Relaxed point defects in MgIn4ON4 (Pmc21)

Each is one defect in a periodic cell, named by the atoms that it adds and removes. Nearby atoms may have rearranged, and its site needn't be the most stable one. Unless it was free, the lattice is the bulk crystal's, which may come from another functional.

In in place of one Mg atom (In65Mg15N64O16, charge +1), loosely relaxed in r2SCAN+rVV10:
160
Lattice="-7.0049 0 5.6076 7.0049 0 5.6076 0 30.1519 0" pbc="T T T"
In 0 26.376 0.023
In 0 1.766 0.056
N 0 7.845 2.139
N -1.75 10.953 2.122
N 1.75 10.953 2.122
N 0 14.057 2.115
N -1.752 17.16 2.113
N 1.751 17.16 2.113
N 0 20.262 2.111
N -1.75 23.368 2.113
N 1.75 23.368 2.112
N 0 26.495 2.143
O -1.752 29.249 2.143
O 1.753 29.249 2.143
O 0 1.701 2.223
N -1.746 4.733 2.155
N 1.746 4.733 2.155
In -1.754 6.82 2.801
In 1.754 6.82 2.801
In 0 9.912 2.781
In -1.751 13.011 2.77
In 1.75 13.011 2.77
In 0 16.109 2.766
In -1.751 19.208 2.764
In 1.751 19.208 2.764
In 0 22.307 2.758
In -1.748 25.423 2.754
In 1.748 25.424 2.754
Mg -3.504 28.388 2.838
Mg 0 28.4 2.838
Mg 3.505 28.388 2.838
Mg -1.778 0.894 2.945
Mg 1.779 0.894 2.946
In -3.498 3.758 2.876
In 0 3.805 2.927
In 3.499 3.757 2.876
O -5.202 0.878 4.944
O 5.204 0.878 4.944
N -3.502 9.892 4.929
N 0 9.884 4.932
N 3.502 9.892 4.929
N -5.254 12.993 4.921
N -1.751 12.992 4.921
N 1.75 12.993 4.921
N 5.254 12.993 4.921
N -3.503 16.096 4.917
N 0 16.097 4.917
N 3.502 16.096 4.917
N -5.254 19.199 4.915
N -1.752 19.199 4.915
N 1.752 19.199 4.915
N 5.253 19.199 4.915
N -3.503 22.303 4.911
N 0 22.3 4.911
N 3.503 22.303 4.911
N -5.253 25.412 4.912
N -1.746 25.406 4.911
N 1.747 25.406 4.911
N 5.254 25.411 4.912
O -3.496 28.448 4.93
O 3.497 28.448 4.929
O 0.001 28.452 4.929
O -1.746 0.904 4.985
O 1.747 0.905 4.986
N -3.51 3.647 5
N 3.51 3.647 5
N 0 3.658 5.039
N -5.254 6.793 4.951
N -1.754 6.778 4.951
N 1.755 6.779 4.95
N 5.254 6.792 4.951
In -1.764 4.732 5.608
In 1.765 4.733 5.608
In -5.22 4.762 5.609
In 5.221 4.761 5.609
In 0 7.847 5.589
In -3.498 7.861 5.59
In 3.499 7.861 5.59
In -5.254 10.957 5.578
In -1.75 10.956 5.578
In 1.749 10.956 5.578
In 5.254 10.957 5.578
In -3.503 14.054 5.571
In 0 14.056 5.571
In 3.502 14.054 5.571
In -5.254 17.153 5.57
In -1.752 17.153 5.57
In 1.751 17.153 5.569
In 5.253 17.153 5.57
In 0 20.248 5.568
In -3.503 20.251 5.568
In 3.503 20.251 5.568
In -5.254 23.34 5.571
In -1.75 23.337 5.57
In 1.75 23.337 5.57
In 5.254 23.34 5.571
In -3.497 26.367 5.633
In 0 26.376 5.636
In 3.497 26.367 5.632
Mg -3.462 1.732 5.687
Mg 0 1.717 5.672
Mg 3.461 1.733 5.688
Mg -5.235 29.166 5.703
Mg -1.747 29.195 5.691
Mg 1.748 29.195 5.692
Mg 5.236 29.166 5.703
N -3.503 7.85 7.743
N 0 7.846 7.742
N 3.503 7.85 7.743
N -1.751 10.953 7.729
N 1.751 10.953 7.729
N -3.503 14.056 7.723
N 0 14.057 7.722
N 3.502 14.056 7.723
N -1.752 17.16 7.721
N 1.751 17.16 7.721
N -3.503 20.263 7.719
N 0 20.262 7.719
N 3.502 20.263 7.719
N -1.751 23.367 7.72
N 1.751 23.367 7.72
O -1.752 29.232 7.747
O 1.753 29.232 7.747
O -3.509 1.698 7.768
O 0.001 1.697 7.793
O 3.509 1.699 7.768
N -1.768 4.747 7.766
N 1.768 4.747 7.765
N -3.504 26.485 7.753
N 0 26.489 7.758
N 3.505 26.486 7.752
In 0.001 3.779 8.404
In -1.752 6.823 8.408
In 1.752 6.823 8.408
In -3.503 9.915 8.386
In 0 9.912 8.385
In 3.503 9.915 8.386
In -1.751 13.011 8.377
In 1.75 13.011 8.377
In -3.503 16.108 8.374
In 0 16.109 8.374
In 3.502 16.108 8.373
In -1.752 19.208 8.372
In 1.751 19.208 8.372
In -3.503 22.309 8.366
In 0 22.308 8.366
In 3.503 22.309 8.366
In -1.752 25.422 8.362
In 1.752 25.422 8.362
Mg 0 28.397 8.444
Mg -1.766 0.899 8.466
Mg 1.767 0.899 8.467
N 0 9.89 10.537
N 0 16.097 10.525
N 0 22.303 10.519
O 0 28.475 10.548
N 0.001 3.724 10.561
In 0 7.859 11.203
In 0 14.056 11.179
In 0 20.25 11.175
